Relaxed structures: amorphous Si52Ca48 oxynitride with 19% N

A learned potential made each cell by melting and quenching, and DFT then relaxed it at 0 K.

A cell of the glass, with its volume free (Ca21N12O49Si23), relaxed in r2SCAN+rVV10:
105
Lattice="11.1685 0 0 0 11.1685 0 0 0 11.1685" pbc="T T T"
N 6.764 0.549 0.244
O 9.812 1.852 0.163
Si 5.693 5.596 0.153
Si 3.152 3.43 0.336
O 2.223 8.644 0.564
Si 5.821 10.436 0.607
O 10.862 4.802 0.84
O 4.248 10.678 1.023
Si 3.095 0.664 1.202
N 3.793 2.163 1.213
O 5.504 6.964 1.193
Ca 0.59 10.156 1.179
N 8.219 7.457 1.306
Ca 1.4 6.725 1.417
O 2.232 4.307 1.51
O 6.188 4.63 1.502
Ca 8.532 4.966 1.555
O 10.782 8.146 1.555
Si 9.826 1.818 1.876
Ca 6.178 2.306 1.881
Si 0.644 4.011 1.855
Si 6.715 7.842 1.918
O 6.222 9.408 1.873
O 0.264 2.477 2.14
N 10.213 0.276 2.439
N 8.613 2.797 2.439
Si 9.461 7.761 2.416
O 2.23 11.166 2.421
Ca 3.631 9.402 2.839
O 2.751 7.255 3.107
Ca 5.036 5.865 3.235
O 0.709 4.775 3.323
N 9.701 6.429 3.439
O 8.969 9.056 3.355
O 6.527 7.496 3.531
Si 9.772 10.452 3.671
O 4.984 10.809 4.084
Ca 1.056 1.022 4.181
N 5.677 2.395 4.166
Si 10.922 5.706 4.285
O 3.108 1.629 4.45
Ca 2.802 3.844 4.388
O 0.031 9.928 4.365
Si 4.614 1.123 4.612
Ca 8.298 2.256 4.63
Si 2.431 7.232 4.719
Ca 6.95 9.732 4.652
O 8.806 11.164 4.758
O 6.334 4.939 5.081
Ca 8.01 6.369 5.065
O 0.914 6.556 5.086
O 3.556 6.142 5.18
N 2.399 8.785 5.376
Si 5.731 3.476 5.462
O 10.179 4.801 5.455
O 1.18 3.128 5.62
Si 0.883 9.481 5.736
O 9.95 2.295 6.233
O 4.324 3.761 6.21
O 7.558 8.182 6.194
O 4.778 0.939 6.307
Si 10.949 3.554 6.334
O 1.19 10.948 6.417
O 6.772 2.713 6.528
O 7.173 0.042 6.837
Ca 9.452 0.211 6.915
O 11.109 8.775 6.868
Ca 4.858 5.93 6.984
Si 6.176 1.277 7.129
Ca 3.431 10.437 7.095
Ca 2.616 3.171 7.627
O 0.244 4.259 7.723
Si 7.337 7.982 7.763
Ca 0.243 6.701 7.852
O 7.394 6.299 7.983
O 5.749 8.488 8.026
O 3.191 5.262 8.271
O 2.571 0.905 8.537
Ca 0.843 10.18 8.633
O 5.853 1.403 8.673
O 8.291 8.772 8.767
O 8.547 3.902 8.959
O 8.846 0.882 9.056
N 3.253 8.799 9.081
Si 8.205 5.445 9.201
Ca 7.069 10.656 9.233
O 0.206 1.321 9.344
O 9.639 6.184 9.433
Si 4.847 8.322 9.462
O 0.648 8.186 9.601
Si 1.83 1.496 9.838
Ca 10.781 3.869 9.834
Si 3.614 5.683 9.764
N 4.998 6.678 9.849
Ca 7.261 2.404 10.04
Si 10.017 0.756 10.139
N 2.043 3.097 10.229
Si 2.171 8.122 10.205
O 2.288 6.444 10.41
O 7.218 5.389 10.547
O 5.671 9.33 10.484
O 10.392 10.409 10.49
Ca 9.614 8.19 10.551
N 4.283 4.581 10.895
O 1.994 0.447 11.096

A cell of the glass, with its volume free (Ca20N10O47Si21), relaxed in r2SCAN+rVV10:
98
Lattice="11.0051 0 0 0 11.0051 0 0 0 11.0051" pbc="T T T"
O 2.957 9.615 0.181
Si 10.18 0.773 0.309
Si 6.353 6.98 0.265
O 1.625 3.584 0.438
N 4.635 7.35 0.542
Si 3.56 5.96 0.668
Si 4.094 8.91 1.029
N 10.35 2.301 1.057
Si 0.427 6.559 1.072
O 2.105 6.431 1.247
O 0.047 8.144 1.24
O 5.378 9.967 1.189
Ca 7.961 9.729 1.333
O 1.981 1.175 1.384
O 4.362 4.775 1.421
O 10.083 10.586 1.401
Si 0.955 2.45 1.472
O 5.149 1.719 1.554
Ca 8.753 5.019 1.577
O 6.932 6.24 1.573
Ca 1.291 9.985 1.718
Ca 8.063 2.09 1.828
Si 5.519 0.299 2.174
O 10.719 5.925 2.425
O 7.075 0.294 2.574
Ca 3.492 2.864 2.579
O 3.45 8.858 2.585
O 1.181 2.974 3.004
O 7.56 3.882 3.265
Ca 5.77 5.559 3.405
Ca 10.222 8.054 3.372
O 8.115 8.815 3.436
O 4.787 10.869 3.594
O 8.981 1.785 3.893
Si 4.276 9.327 3.939
O 3.354 4.816 4.037
Ca 0.971 4.958 3.979
O 5.539 8.285 4.033
O 0.827 10.042 4.064
Si 8.54 3.265 4.411
Ca 0.085 1.563 4.511
O 1.312 7.428 4.525
Si 7.133 8.123 4.576
Ca 7.723 0.029 4.694
O 9.844 4.163 4.69
O 7.347 6.549 4.787
O 3.755 2.377 4.87
Si 1.683 9.051 5.037
Si 3.821 3.935 5.293
N 3.302 9.452 5.302
O 5.417 4.366 5.5
O 9.92 7.328 5.578
O 7.312 9.13 5.837
N 7.765 2.983 5.971
Si 0.479 7.112 5.992
Ca 3.193 0.817 6.307
O 9.57 0.768 6.341
O 0.996 2.735 6.298
Ca 8.889 5.533 6.302
N 0.875 8.71 6.522
Si 6.376 3.746 6.647
O 3.072 4.267 6.698
N 0.718 5.623 6.709
Si 8.451 1.734 7.042
Si 1.471 4.1 7.094
Ca 9.144 8.915 7.089
O 7.139 0.682 7.176
O 5.473 2.651 7.45
O 6.917 4.924 7.619
Ca 4.304 8.863 7.555
O 5.638 7.284 7.841
O 1.738 10.857 7.888
O 4.629 0.172 7.99
Si 5.856 1.181 8.09
Ca 0.132 1.428 8.07
Si 1.196 9.314 8.092
O 8.321 6.992 8.254
Si 6.794 6.398 8.426
N 8.948 2.326 8.521
O 2.385 8.383 8.671
N 1.304 3.814 8.768
O 10.749 9.061 8.797
Ca 1.435 6.394 9.056
O 6.431 1.523 9.571
Si 7.984 2.106 9.915
O 3.59 2.627 9.926
Si 2.447 3.74 10.011
O 6.401 5.924 9.98
Ca 10.271 3.844 10.115
Ca 2.685 0.535 10.151
O 0.3 0.635 10.162
O 3.172 5.273 10.177
Ca 9.519 7.838 10.181
O 8.582 0.738 10.741
N 10.741 5.981 10.667
Ca 5.553 3.569 10.769
N 7.891 3.417 10.927
O 7.342 8.198 10.882

A cell of the glass, with its volume free (Ca21N12O49Si23), relaxed in r2SCAN+rVV10:
105
Lattice="11.2662 0 0 0 11.2662 0 0 0 11.2662" pbc="T T T"
Ca 1.246 2.733 0.019
O 3.878 6.77 0.082
Si 2.938 8.151 0.194
O 1.577 0.251 0.282
Si 5.359 9.546 0.455
O 0.062 4.853 0.616
O 6.281 8.241 0.638
Ca 10.483 8.236 0.715
N 3.776 9.339 1.017
O 1.638 7.649 1.061
O 6.006 10.868 1.129
Si 9.819 5.046 1.277
Si 9.699 2.211 1.42
O 3.011 3.092 1.37
Si 4.532 3.678 1.359
O 8.367 1.262 1.521
O 5.533 2.399 1.465
Si 0.803 0.228 1.693
Ca 3.902 0.653 1.661
Ca 1.958 5.307 1.719
N 11.181 1.615 1.853
O 11.225 10.047 2.001
N 9.334 3.7 2.212
N 9.804 6.458 2.161
Ca 5.319 7.225 2.442
N 4.765 4.89 2.552
Ca 7.193 2.946 2.793
O 1.937 0.161 2.888
Ca 2.119 9.088 2.896
Ca 7.461 10.876 2.889
O 9.162 8.893 3.032
Si 8.876 7.244 3.318
O 7.276 7.108 3.43
O 1.194 4.181 3.58
Si 10.525 9.712 3.563
O 4.088 8.725 3.793
O 5.043 0.092 3.861
Ca 0.592 1.649 4.126
Si 4.922 4.703 4.234
Ca 10.349 4.695 4.159
N 10.094 11.125 4.248
O 0.313 8.717 4.272
O 7.738 1.371 4.369
Si 4.601 9.997 4.594
O 6.157 3.703 4.679
O 3.622 3.82 4.805
O 9.395 6.776 4.814
Si 2.007 4.18 5.002
Si 9.103 0.845 5.116
O 5.036 6.056 5.123
O 9.956 2.224 5.439
O 5.913 9.406 5.463
Ca 4.781 1.895 5.632
O 1.826 5.652 5.645
O 3.352 10.514 5.642
Ca 7.146 6.819 5.734
O 1.473 2.889 5.814
Ca 7.955 3.301 5.991
Ca 0.07 7.182 6.093
O 10.107 4.647 6.444
N 8.501 0.219 6.606
Ca 3.594 6.323 6.958
Si 5.782 9.232 7.092
O 6.593 2.095 7.236
Si 3.047 9.977 7.152
O 4.172 8.769 7.332
Ca 0 2.684 7.41
O 7.689 5.093 7.412
O 1.607 9.266 7.513
Si 7.161 0.634 7.581
O 3.881 2.671 7.565
O 6.67 8.039 7.629
Si 9.286 5.303 7.684
N 5.856 10.817 7.713
Si 9.371 11.087 8.032
O 1.658 6.76 8.147
N 9.874 6.787 8.097
O 9.52 9.488 8.077
O 10.72 0.626 8.282
N 3.248 11.165 8.332
Si 3.342 1.683 8.712
Ca 5.689 3.604 8.762
Si 1.488 8.189 8.837
O 9.806 4.138 8.89
O 8.075 0.397 8.99
O 4.578 5.702 8.953
Si 9.813 8.185 9.039
Si 4.824 11.072 9.112
O 1.823 2.024 9.185
Ca 1.104 11.004 9.492
Ca 0.312 5.717 9.744
N 0.1 8.432 9.725
N 4.713 1.356 9.789
Ca 6.775 7.426 9.876
O 2.674 8.595 9.887
O 7.475 3.178 9.977
O 5.333 9.834 10.057
Si 8.93 3.715 10.25
O 8.817 8.154 10.309
O 2.304 4.901 10.419
Si 3.818 5.438 10.359
O 9.861 2.594 11.013
Ca 6.845 1.268 11.052
O 4.813 4.359 11.117
O 8.893 5.105 11.131

A cell of the glass, with its volume free (Ca21N12O49Si23), relaxed in r2SCAN+rVV10:
105
Lattice="11.1836 0 0 0 11.1836 0 0 0 11.1836" pbc="T T T"
N 5.259 5.015 0.227
O 7.296 9.377 0.24
Si 8.201 8.096 0.577
O 10.25 2.477 0.667
O 7.676 3.213 0.693
Si 4.812 3.4 0.656
O 2.083 9.463 0.654
O 1.597 0.93 0.824
N 7.34 6.682 0.801
O 4.647 7.602 0.84
Si 9.211 3.717 0.945
Ca 10.781 6.393 0.928
Si 5.733 6.466 1.278
O 1.162 4.546 1.629
Ca 3.024 6.059 1.71
Ca 7.144 11.016 1.762
O 4.326 3.034 2.101
O 1.279 7.386 2.06
O 9.026 8.257 2.131
Si 1.559 8.94 2.107
Ca 10.964 1.073 2.308
N 9.302 4.604 2.336
O 0.175 9.761 2.451
Ca 3.201 1.045 2.725
O 9.158 10.855 2.705
N 5.507 6.081 2.92
Si 9.814 9.427 3.004
O 2.733 9.467 3.121
O 5.282 11.1 3.056
Si 1.324 4.096 3.198
Ca 7.812 6.392 3.181
O 1.362 2.48 3.383
O 2.562 4.957 3.804
Si 9.648 4.259 3.917
O 7.035 1.571 4.05
Ca 4.736 4.191 4.157
O 0.059 4.647 4.153
Si 5.604 0.791 4.377
Ca 4.806 7.8 4.379
O 4.41 1.875 4.526
O 9.448 2.665 4.482
O 9.915 8.759 4.486
O 1.801 0.124 4.738
Si 2.327 9.766 4.73
O 8.81 5.214 4.945
Si 8.196 1.663 5.219
N 1.394 8.5 5.238
O 3.804 9.676 5.433
N 8.957 0.233 5.569
Ca 1.4 6.132 5.627
Ca 11.116 0.993 5.672
O 6.521 7.967 5.761
Si 11.01 8.665 5.803
O 5.793 11.175 5.793
Ca 2.775 2.159 5.926
O 3.766 4.063 6.299
O 0.566 3.227 6.526
N 4.405 6.699 6.544
N 7.682 2.526 6.583
O 10.644 7.251 6.561
Ca 9.45 3.965 6.749
Ca 8.347 7.102 6.696
Si 4.606 10.451 6.7
N 10.814 9.988 6.87
Si 9.171 10.515 6.963
O 3.512 0.387 7.216
Si 5.597 7.765 7.158
Si 3.849 5.327 7.278
O 8.477 9.197 7.649
O 2.246 5.671 7.775
N 5.053 9.282 7.837
O 0.247 1.155 7.999
Si 7.417 1.67 7.98
Si 0.713 2.695 8.046
Ca 1.656 10.361 8.05
O 8.614 0.456 8.198
O 6.586 7.111 8.31
O 9.069 5.459 8.376
O 6.089 0.92 8.487
O 4.642 4.807 8.687
O 2.103 2.801 8.798
O 1.737 8.142 8.87
Ca 10.551 8.307 8.901
O 10.703 3.448 8.984
Ca 4.034 1.581 9.135
Si 1.776 6.522 9.146
Ca 6.976 9.97 9.163
O 7.683 2.758 9.286
Si 10.224 5.011 9.418
N 0.273 6.035 9.715
Ca 7.195 5.598 9.807
Ca 9.996 0.991 9.906
O 2.953 10.927 9.976
Si 4.021 5.031 10.181
Ca 3.731 8.555 10.204
O 0.315 10.555 10.183
N 2.924 6.229 10.351
Si 7.213 2.141 10.741
O 3.519 3.484 10.758
O 9.461 7.87 10.782
O 9.459 4.774 10.863
O 7.889 0.729 10.958
Si 1.69 10.831 10.989
O 5.596 2.151 11.05
Ca 1.286 3.17 11.063

A cell of the glass, with its volume free (Ca20N10O47Si21), relaxed in r2SCAN+rVV10:
98
Lattice="11.0403 0 0 0 11.0403 0 0 0 11.0403" pbc="T T T"
Si 7.478 0.038 0.034
Ca 5.114 2.595 0.036
Si 10.585 10.973 0.17
Si 1.937 4.04 0.346
O 0.328 3.92 0.425
Ca 3.036 6.924 0.482
Ca 7.407 7.081 0.505
O 6.419 9.957 0.629
N 8.946 0.112 0.735
Si 4.753 10.254 0.692
O 0.644 6.833 0.913
O 0.724 0.393 1.224
O 3.923 8.963 1.156
Si 10.839 8.165 1.277
O 4.328 0.57 1.476
O 8.43 3.825 1.747
O 2.512 4.772 1.714
O 9.292 7.772 1.694
O 5.792 3.321 1.907
Ca 10.104 5.358 1.909
O 6.763 5.852 2.318
Si 7.016 4.245 2.434
Ca 2.26 10.187 2.401
O 0.338 8.911 2.615
Ca 8.928 9.927 2.744
Ca 5.069 7.353 3.128
Si 2.183 5.377 3.198
O 6.955 8.711 3.233
O 2.845 6.849 3.324
O 6.858 0.275 3.447
Ca 5.225 1.839 3.487
O 0.642 5.45 3.669
N 4.515 9.742 3.946
Si 6.174 9.935 4.006
O 6.944 3.763 4.07
O 3.09 4.411 4.217
Ca 0.911 7.953 4.592
O 1.964 10.065 4.578
O 8.887 5.41 4.748
Ca 8.1 7.477 4.733
O 9.421 10.467 4.811
O 1.071 2.83 4.966
O 5.465 6.692 5.205
Si 3.434 9.693 5.219
Ca 8.023 1.062 5.31
Si 7.826 4.339 5.333
Si 2.507 3.398 5.375
O 3.546 2.13 5.521
O 6.679 9.814 5.563
Ca 10.758 4.472 5.719
Ca 1.379 0.792 5.772
O 5.948 1.561 5.886
N 9.984 8.236 6.03
O 8.594 3.127 6.068
Ca 3.24 6.224 6.082
O 3.108 8.395 6.132
Si 9.753 9.912 6.325
O 3.734 10.85 6.379
O 6.888 5.016 6.549
Si 4.539 1.23 6.586
O 0.75 6.393 6.606
O 2.497 4.23 6.734
Si 6.036 6.474 6.697
O 7.137 7.707 6.931
N 10.798 10.993 7.02
Si 6.956 9.365 7.112
Si 10.525 7.203 7.222
O 8.407 10.064 7.318
O 9.59 5.955 7.915
N 4.842 6.432 7.885
Ca 6.826 2.946 7.999
O 1.603 1.63 8.088
N 4.695 1.538 8.239
N 5.852 9.85 8.23
Ca 3.77 8.722 8.342
Si 0.438 0.522 8.413
O 10.869 8.02 8.606
Ca 3.105 3.396 8.658
O 1.481 10.213 8.908
Si 5.477 0.229 9.033
O 8.557 3.804 9.126
Si 8.628 5.405 9.19
Si 5.488 5.81 9.347
O 7.155 6.106 9.251
O 5.319 4.179 9.409
Si 0.839 8.87 9.575
O 2.098 7.879 9.741
Ca 0.4 5.997 9.833
N 10.74 0.917 9.859
N 6.729 1.023 9.982
O 2.334 5.048 10.165
O 4.322 10.642 10.153
Ca 2.208 0.769 10.525
O 9.297 5.891 10.584
O 5.127 6.62 10.7
Ca 9.473 2.735 10.916
O 2.844 2.748 11.034
N 10.967 9.261 10.966

A cell of the glass, with its volume free (Ca21N12O49Si23), relaxed in r2SCAN+rVV10:
105
Lattice="11.147 0 0 0 11.147 0 0 0 11.147" pbc="T T T"
Si 3.055 10.621 0.007
Si 3.951 5.489 0.13
O 4.55 0.102 0.196
N 1.991 0.718 0.152
O 9.855 6.747 0.221
Si 0.379 1.196 0.392
O 8.304 1.908 0.567
N 3.207 6.896 0.659
N 10.339 11.101 0.805
O 2.404 9.36 1.042
O 4.131 4.221 1.112
Si 5.944 7.259 1.146
O 7.535 7.59 1.102
O 0.579 4.643 1.223
Si 8.854 0.543 1.374
O 8.252 5.035 1.441
Si 8.813 6.55 1.429
O 5.383 8.747 1.428
Ca 0.664 6.794 1.509
O 7.569 10.7 1.47
Ca 6.319 3.881 1.751
N 0.542 1.966 2.056
Ca 5.496 0.166 2.268
Si 0.685 3.689 2.479
O 5.586 6.334 2.454
Ca 1.148 10.684 2.588
Ca 3.578 8.079 2.737
O 9.058 1.235 2.912
N 9.438 7.086 2.915
Si 10.457 2.015 3.296
O 5.664 2.158 3.27
O 2.12 3.98 3.312
O 2.016 6.674 3.322
Ca 7.14 8.71 3.324
O 0.387 8.83 3.505
N 10.558 3.634 3.635
O 3.362 11.075 3.569
Si 10.055 8.299 3.918
Ca 3.278 2.189 4.021
Si 5.629 5.802 4.026
O 8.991 9.497 4.115
N 6.655 4.481 4.213
Ca 9.004 5.188 4.226
Si 2.436 5.376 4.157
O 5.745 10.271 4.308
O 4.069 5.436 4.366
O 10.955 1.034 4.562
Si 6.23 2.899 4.627
O 6.182 7.127 4.757
Si 4.185 10.298 4.785
O 3.551 8.837 5.018
Ca 8.722 0.243 5.091
O 7.317 2.073 5.534
O 4.828 2.897 5.544
O 1.58 5.45 5.496
O 10.289 7.64 5.455
Ca 1.47 7.794 5.493
Si 0.406 1.371 6.097
N 2.009 1.903 6.111
O 4.101 0.02 6.223
N 8.886 5.578 6.612
Ca 6.665 6.409 6.748
O 0.179 11.042 6.76
O 10.509 2.351 6.884
Si 9.575 7.059 6.858
Si 3.128 1.123 7.141
Si 4.708 3.407 7.127
O 3.543 4.553 7.133
Ca 8.487 3.475 7.165
Ca 1.069 4.136 7.169
O 8.277 8.102 7.202
O 8.307 10.807 7.179
O 1.776 9.009 7.309
Ca 6.209 0.682 7.354
O 6.146 4.086 7.483
Ca 3.974 8.887 7.715
Si 1.099 10.293 7.931
N 4.268 2.037 8.003
O 4.804 6.763 8.024
O 10.725 7.353 7.998
Si 7.824 9.477 7.991
O 2.168 6.502 8.076
O 6.18 9.598 8.104
O 2.384 0.164 8.226
Si 3.593 5.716 8.322
Ca 9.769 0.722 8.889
Si 0.748 6.661 8.976
O 0.279 5.118 9.109
O 0.131 10.287 9.184
O 7.289 0.939 9.438
O 8.289 3.407 9.487
O 8.387 9.473 9.5
Ca 6.373 4.84 9.569
N 3.791 4.843 9.729
O 3.34 9.328 10.026
Si 7.475 2.26 10.336
N 1.062 7.661 10.295
O 10.939 2.144 10.372
Ca 3.783 2.501 10.518
Ca 10.231 8.956 10.593
Ca 6.473 10.082 10.591
Ca 10.155 4.282 10.75
O 6.083 2.947 10.793
Si 2.522 8.133 10.923
O 5.598 6.233 11.096
